Relaxed crystal structures

Sr2Zn3O5 (Amm2), relaxed in r2SCAN:
{"group": "Amm2", "cell": {"a": 3.335, "b": 15.311, "c": 5.688}, "sites": [["Sr", "4d", 0, 0.1234, 0.592], ["Zn", "4e", 0.5, 0.1785, 0.0972], ["Zn", "2a", 0, 0, 0.1824], ["O", "4d", 0, 0.1105, 0.0242], ["O", "4e", 0.5, 0.2135, 0.4231], ["O", "2b", 0.5, 0, 0.4206]]}

Sr2Zn3O5 (Immm), relaxed in HSEsol:
{"group": "Immm", "cell": {"a": 3.323, "b": 4.162, "c": 18.151}, "sites": [["Sr", "4i", 0, 0, 0.3931], ["Zn", "2a", 0, 0, 0], ["Zn", "4i", 0, 0, 0.2146], ["O", "2d", 0.5, 0, 0.5], ["O", "4i", 0, 0, 0.1061], ["O", "4j", 0.5, 0, 0.2781]]}

Sr2Zn3O5 (Amm2), relaxed in HSEsol:
{"group": "Amm2", "cell": {"a": 3.303, "b": 15.232, "c": 5.631}, "sites": [["Sr", "4d", 0, 0.122, 0.592], ["Zn", "4e", 0.5, 0.1792, 0.0995], ["Zn", "2a", 0, 0, 0.1813], ["O", "4d", 0, 0.1108, 0.024], ["O", "4e", 0.5, 0.2121, 0.4285], ["O", "2b", 0.5, 0, 0.4187]]}
